Relaxed structures: Pd2Ge3

The amount of Co in Pd2Ge3 was varied, by putting it in place of one Pd atom (6-fold site) in cells of 40 and 20 atoms. In each cell the atoms and the lattice relaxed.

Pd2Ge3 (Pnma), relaxed in PBEsol:
{"group": "Pnma", "cell": {"a": 16.796, "b": 3.168, "c": 6.323}, "sites": [["Ge", "4c", 0.0699, 0.25, 0.5438], ["Ge", "4c", 0.1133, 0.75, 0.079], ["Ge", "4c", 0.2274, 0.75, 0.3396], ["Pd", "4c", 0.0026, 0.25, 0.1904], ["Pd", "4c", 0.1692, 0.75, 0.703]]}

Pd2Ge3 (Pnma), relaxed in r2SCAN+rVV10:
{"group": "Pnma", "cell": {"a": 16.758, "b": 3.207, "c": 6.326}, "sites": [["Ge", "4c", 0.0693, 0.25, 0.5469], ["Ge", "4c", 0.113, 0.75, 0.0785], ["Ge", "4c", 0.2273, 0.75, 0.3354], ["Pd", "4c", 0.0034, 0.25, 0.1912], ["Pd", "4c", 0.1695, 0.75, 0.7012]]}

Pd2Ge3 (Pnma), relaxed in HSE06:
{"group": "Pnma", "cell": {"a": 16.852, "b": 3.184, "c": 6.345}, "sites": [["Ge", "4c", 0.0702, 0.25, 0.5424], ["Ge", "4c", 0.1126, 0.75, 0.0782], ["Ge", "4c", 0.227, 0.75, 0.3353], ["Pd", "4c", 0.0023, 0.25, 0.1919], ["Pd", "4c", 0.1693, 0.75, 0.7004]]}

Pd2Ge3 (Pnma), relaxed in HISS:
{"group": "Pnma", "cell": {"a": 16.798, "b": 3.169, "c": 6.327}, "sites": [["Ge", "4c", 0.0701, 0.25, 0.5418], ["Ge", "4c", 0.1126, 0.75, 0.0774], ["Ge", "4c", 0.2264, 0.75, 0.3323], ["Pd", "4c", 0.0021, 0.25, 0.1923], ["Pd", "4c", 0.1694, 0.75, 0.6989]]}

Co substituting for Pd (6-fold site) in Pd2Ge3 (Pnma), 6.25% Co, relaxed in r2SCAN:
40
Lattice="0 6.4294 0 0 -3.2147 -6.3127 -16.7526 0 0" pbc="T T T"
Ge -9.655 -0.871 -6.021
Ge -9.655 2.479 -6.021
Ge -14.82 -0.81 -5.806
Ge -14.82 2.418 -5.806
Ge -4.584 -0.799 -5.259
Ge -4.584 2.407 -5.259
Pd -16.676 -2.411 -5.098
Pd -16.658 0.804 -5.11
Co -11.162 -2.411 -5.039
Pd -11.218 0.804 -5.025
Pd -8.356 0.804 -4.363
Pd -2.838 0.804 -4.423
Pd -8.347 4.018 -4.376
Pd -2.839 4.018 -4.428
Ge -12.838 -0.925 -4.224
Ge -12.838 2.532 -4.224
Ge -6.53 -0.802 -3.661
Ge -6.53 2.409 -3.661
Ge -1.141 -0.802 -3.455
Ge -1.141 2.409 -3.455
Ge -15.539 0.804 -2.875
Ge -15.544 4.018 -2.85
Ge -10.349 4.018 -2.779
Ge -10.313 0.804 -2.639
Ge -3.831 0.804 -2.101
Ge -3.8 4.018 -2.106
Pd -13.868 -0.783 -1.892
Pd -8.479 -0.82 -1.94
Pd -13.868 2.39 -1.892
Pd -8.479 2.428 -1.94
Pd -5.555 2.443 -1.27
Pd -5.555 5.593 -1.27
Pd -0.032 2.399 -1.209
Pd -0.032 5.638 -1.209
Ge -12.16 4.018 -1.046
Ge -12.144 0.804 -0.889
Ge -1.881 0.804 -0.504
Ge -1.862 4.018 -0.504
Ge -7.244 0.804 -0.325
Ge -7.294 4.018 -0.294

Co substituting for Pd (6-fold site) in Pd2Ge3 (Pnma), 6.25% Co, relaxed in PBEsol:
40
Lattice="0 6.2961 0 -0.0027 -3.1481 -6.2993 -16.7506 0 -0.0072" pbc="T T T"
Ge -9.654 -0.849 -6.033
Ge -9.654 2.423 -6.033
Ge -14.809 -0.792 -5.802
Ge -14.809 2.366 -5.802
Ge -4.589 -0.784 -5.283
Ge -4.589 2.358 -5.283
Pd -16.691 -2.361 -5.105
Pd -16.678 0.787 -5.115
Co -11.159 -2.361 -5.019
Pd -11.211 0.787 -5.004
Pd -2.832 0.787 -4.432
Pd -8.362 3.935 -4.362
Pd -2.833 3.935 -4.437
Pd -8.375 0.787 -4.345
Ge -12.842 -0.9 -4.187
Ge -12.842 2.474 -4.187
Ge -6.518 -0.784 -3.654
Ge -6.518 2.358 -3.654
Ge -1.154 -0.786 -3.423
Ge -1.154 2.36 -3.423
Ge -15.531 0.787 -2.906
Ge -15.534 3.935 -2.884
Ge -10.355 3.935 -2.771
Ge -10.328 0.787 -2.624
Ge -3.826 0.787 -2.134
Ge -3.798 3.935 -2.139
Pd -13.874 -0.767 -1.885
Pd -8.465 -0.805 -1.946
Pd -13.874 2.341 -1.885
Pd -8.465 2.379 -1.946
Pd -5.561 2.39 -1.284
Pd -5.561 5.481 -1.284
Pd -0.015 2.352 -1.204
Pd -0.015 5.518 -1.204
Ge -12.155 3.935 -1.017
Ge -12.159 0.787 -0.851
Ge -1.89 0.787 -0.508
Ge -1.875 3.935 -0.506
Ge -7.235 0.787 -0.3
Ge -7.28 3.935 -0.268

Co substituting for Pd (6-fold site) in Pd2Ge3 (Pnma), 6.25% Co, relaxed in r2SCAN+rVV10:
40
Lattice="0 6.3716 0 -0.0009 -3.1858 -6.3012 -16.7176 0 -0.0023" pbc="T T T"
Ge -9.632 -0.862 -6.015
Ge -9.632 2.455 -6.015
Ge -14.783 -0.801 -5.8
Ge -14.783 2.394 -5.8
Ge -4.579 -0.792 -5.257
Ge -4.579 2.385 -5.257
Pd -16.644 -2.389 -5.095
Pd -16.629 0.796 -5.105
Co -11.138 -2.389 -5.029
Pd -11.195 0.796 -5.013
Pd -8.344 0.796 -4.354
Pd -2.83 0.796 -4.419
Pd -8.331 3.982 -4.365
Pd -2.832 3.982 -4.424
Ge -12.818 -0.915 -4.212
Ge -12.818 2.508 -4.212
Ge -6.509 -0.793 -3.653
Ge -6.509 2.386 -3.653
Ge -1.139 -0.795 -3.443
Ge -1.139 2.388 -3.443
Ge -15.508 0.796 -2.878
Ge -15.514 3.982 -2.856
Ge -10.33 3.982 -2.775
Ge -10.301 0.796 -2.636
Ge -3.817 0.796 -2.105
Ge -3.79 3.982 -2.11
Pd -13.841 -0.778 -1.889
Pd -8.459 -0.81 -1.94
Pd -13.841 2.371 -1.889
Pd -8.459 2.403 -1.94
Pd -5.545 2.418 -1.271
Pd -5.545 5.547 -1.271
Pd -0.029 2.379 -1.205
Pd -0.029 5.586 -1.205
Ge -12.127 3.982 -1.04
Ge -12.119 0.796 -0.884
Ge -1.883 0.796 -0.502
Ge -1.867 3.982 -0.502
Ge -7.229 0.796 -0.316
Ge -7.278 3.982 -0.289

Co substituting for Pd (6-fold site) in Pd2Ge3 (Pnma), 6.25% Co, relaxed in HSE06:
40
Lattice="0 6.3246 0 -0.0023 -3.1623 -6.3141 -16.8174 0 -0.0059" pbc="T T T"
Ge -9.707 -0.858 -6.056
Ge -9.707 2.439 -6.056
Ge -14.878 -0.797 -5.814
Ge -14.878 2.379 -5.814
Ge -4.614 -0.786 -5.263
Ge -4.614 2.367 -5.263
Pd -16.764 -2.372 -5.105
Co -11.207 -2.372 -5.055
Pd -16.748 0.791 -5.115
Pd -11.259 0.791 -5.032
Pd -8.415 0.791 -4.365
Pd -2.843 0.791 -4.425
Pd -8.394 3.953 -4.375
Pd -2.847 3.953 -4.427
Ge -12.896 -0.908 -4.228
Ge -12.896 2.489 -4.228
Ge -6.56 -0.782 -3.661
Ge -6.56 2.364 -3.661
Ge -1.159 -0.789 -3.42
Ge -1.159 2.37 -3.42
Ge -15.578 0.791 -2.921
Ge -15.588 3.953 -2.899
Ge -10.385 3.953 -2.797
Ge -10.366 0.791 -2.639
Ge -3.831 0.791 -2.107
Ge -3.812 3.953 -2.11
Pd -13.926 -0.777 -1.902
Pd -8.492 -0.803 -1.939
Pd -13.926 2.359 -1.902
Pd -8.492 2.385 -1.939
Pd -5.58 2.394 -1.268
Pd -5.58 5.512 -1.268
Pd -0.007 2.362 -1.213
Pd -0.007 5.544 -1.213
Ge -12.187 3.953 -1.052
Ge -12.2 0.791 -0.88
Ge -1.881 0.791 -0.506
Ge -1.866 3.953 -0.508
Ge -7.268 0.791 -0.29
Ge -7.315 3.953 -0.267

Co substituting for Pd (6-fold site) in Pd2Ge3 (Pnma), 6.25% Co, relaxed in HISS:
40
Lattice="0 6.2887 0 -0.0016 -3.1443 -6.2958 -16.768 0 -0.0043" pbc="T T T"
Ge -9.682 -0.857 -6.044
Ge -9.682 2.429 -6.044
Ge -14.834 -0.794 -5.799
Ge -14.834 2.366 -5.799
Ge -4.61 -0.781 -5.227
Ge -4.61 2.354 -5.227
Pd -16.718 -2.358 -5.085
Co -11.175 -2.358 -5.053
Pd -16.699 0.786 -5.093
Pd -11.228 0.786 -5.025
Pd -8.394 0.786 -4.356
Pd -2.835 0.786 -4.401
Pd -8.368 3.93 -4.361
Pd -2.839 3.93 -4.402
Ge -12.867 -0.91 -4.235
Ge -12.867 2.483 -4.235
Ge -6.544 -0.775 -3.645
Ge -6.544 2.347 -3.645
Ge -1.152 -0.784 -3.404
Ge -1.152 2.357 -3.404
Ge -15.529 0.786 -2.913
Ge -15.544 3.93 -2.895
Ge -10.354 3.93 -2.803
Ge -10.339 0.786 -2.64
Ge -3.807 0.786 -2.08
Ge -3.793 3.93 -2.082
Pd -13.883 -0.78 -1.904
Pd -8.465 -0.797 -1.929
Pd -13.883 2.352 -1.904
Pd -8.465 2.369 -1.929
Pd -5.563 2.375 -1.253
Pd -5.563 5.486 -1.253
Pd -0.002 2.349 -1.211
Pd -0.002 5.512 -1.211
Ge -12.131 3.93 -1.069
Ge -12.152 0.786 -0.896
Ge -1.872 0.786 -0.498
Ge -1.858 3.93 -0.501
Ge -7.254 0.786 -0.283
Ge -7.299 3.93 -0.263

Co substituting for Pd (6-fold site) in Pd2Ge3 (Pnma), 12.5% Co, relaxed in r2SCAN:
20
Lattice="0 3.1791 0 0.0003 0 6.3069 16.7193 0 0.0008" pbc="T T T"
Ge 7.004 2.384 0.296
Ge 1.971 2.384 0.497
Ge 12.126 2.384 1.057
Pd 0.11 0.795 1.204
Co 5.58 0.795 1.289
Pd 8.345 0.795 1.94
Pd 13.894 0.795 1.888
Ge 3.995 2.384 2.061
Ge 10.17 2.384 2.653
Ge 15.607 2.384 2.858
Ge 1.25 0.795 3.439
Ge 6.334 0.795 3.548
Ge 12.911 0.795 4.206
Pd 2.921 2.384 4.41
Pd 8.209 2.384 4.372
Pd 11.16 2.384 5.038
Pd 16.712 2.384 5.099
Ge 4.626 0.795 5.423
Ge 14.861 0.795 5.808
Ge 9.41 0.795 5.993

Co substituting for Pd (6-fold site) in Pd2Ge3 (Pnma), 12.5% Co, relaxed in PBEsol:
20
Lattice="0 3.1115 0 0.0047 0 6.2915 16.7327 0 0.0124" pbc="T T T"
Ge 7.016 2.334 0.28
Ge 1.981 2.334 0.494
Ge 12.132 2.334 1.032
Pd 0.091 0.778 1.189
Co 5.591 0.778 1.303
Pd 13.912 0.778 1.876
Pd 8.337 0.778 1.953
Ge 3.994 2.334 2.087
Ge 10.194 2.334 2.659
Ge 15.61 2.334 2.884
Ge 1.258 0.778 3.395
Ge 6.336 0.778 3.563
Ge 12.93 0.778 4.171
Pd 2.919 2.334 4.403
Pd 8.237 2.334 4.364
Pd 11.167 2.334 5.022
Pd 0.015 2.334 5.084
Ge 4.615 0.778 5.451
Ge 14.867 0.778 5.799
Ge 9.438 0.778 6.017

Co substituting for Pd (6-fold site) in Pd2Ge3 (Pnma), 12.5% Co, relaxed in r2SCAN+rVV10:
20
Lattice="0 3.1461 0 0.0014 0 6.2969 16.7016 0 0.0038" pbc="T T T"
Ge 7.002 2.36 0.291
Ge 1.974 2.36 0.494
Ge 12.107 2.36 1.053
Pd 0.106 0.787 1.199
Co 5.575 0.787 1.289
Pd 8.334 0.787 1.942
Pd 13.881 0.787 1.885
Ge 3.982 2.36 2.061
Ge 10.168 2.36 2.655
Ge 15.591 2.36 2.863
Ge 1.246 0.787 3.424
Ge 6.325 0.787 3.545
Ge 12.905 0.787 4.197
Pd 2.916 2.36 4.402
Pd 8.206 2.36 4.365
Pd 11.147 2.36 5.032
Pd 16.699 2.36 5.094
Ge 4.626 0.787 5.415
Ge 14.839 0.787 5.804
Ge 9.403 0.787 5.995

Co substituting for Pd (6-fold site) in Pd2Ge3 (Pnma), 12.5% Co, relaxed in HSE06:
20
Lattice="0 3.1247 0 0.0057 0 6.3043 16.7984 0 0.015" pbc="T T T"
Ge 7.03 2.344 0.283
Ge 1.98 2.344 0.494
Ge 12.173 2.344 1.068
Pd 0.088 0.781 1.202
Co 5.606 0.781 1.283
Pd 13.967 0.781 1.901
Pd 8.367 0.781 1.956
Ge 4.012 2.344 2.055
Ge 10.216 2.344 2.668
Ge 15.673 2.344 2.902
Ge 1.277 0.781 3.392
Ge 6.365 0.781 3.55
Ge 12.986 0.781 4.215
Pd 2.933 2.344 4.4
Pd 8.274 2.344 4.388
Pd 0.024 2.344 5.088
Pd 11.213 2.344 5.053
Ge 4.652 0.781 5.43
Ge 14.944 0.781 5.814
Ge 9.463 0.781 6.035

Co substituting for Pd (6-fold site) in Pd2Ge3 (Pnma), 12.5% Co, relaxed in HISS:
20
Lattice="0 3.1089 0 0.0065 0 6.2843 16.7364 0 0.0173" pbc="T T T"
Ge 6.998 2.332 0.284
Ge 1.975 2.332 0.49
Ge 12.119 2.332 1.086
Pd 0.087 0.777 1.202
Co 5.583 0.777 1.269
Pd 13.916 0.777 1.909
Pd 8.335 0.777 1.952
Ge 3.993 2.332 2.023
Ge 10.175 2.332 2.665
Ge 15.62 2.332 2.901
Ge 1.277 0.777 3.375
Ge 6.334 0.777 3.524
Ge 12.948 0.777 4.224
Pd 2.927 2.332 4.378
Pd 8.242 2.332 4.38
Pd 0.03 2.332 5.07
Pd 11.171 2.332 5.05
Ge 4.654 0.777 5.395
Ge 14.893 0.777 5.802
Ge 9.416 0.777 6.019
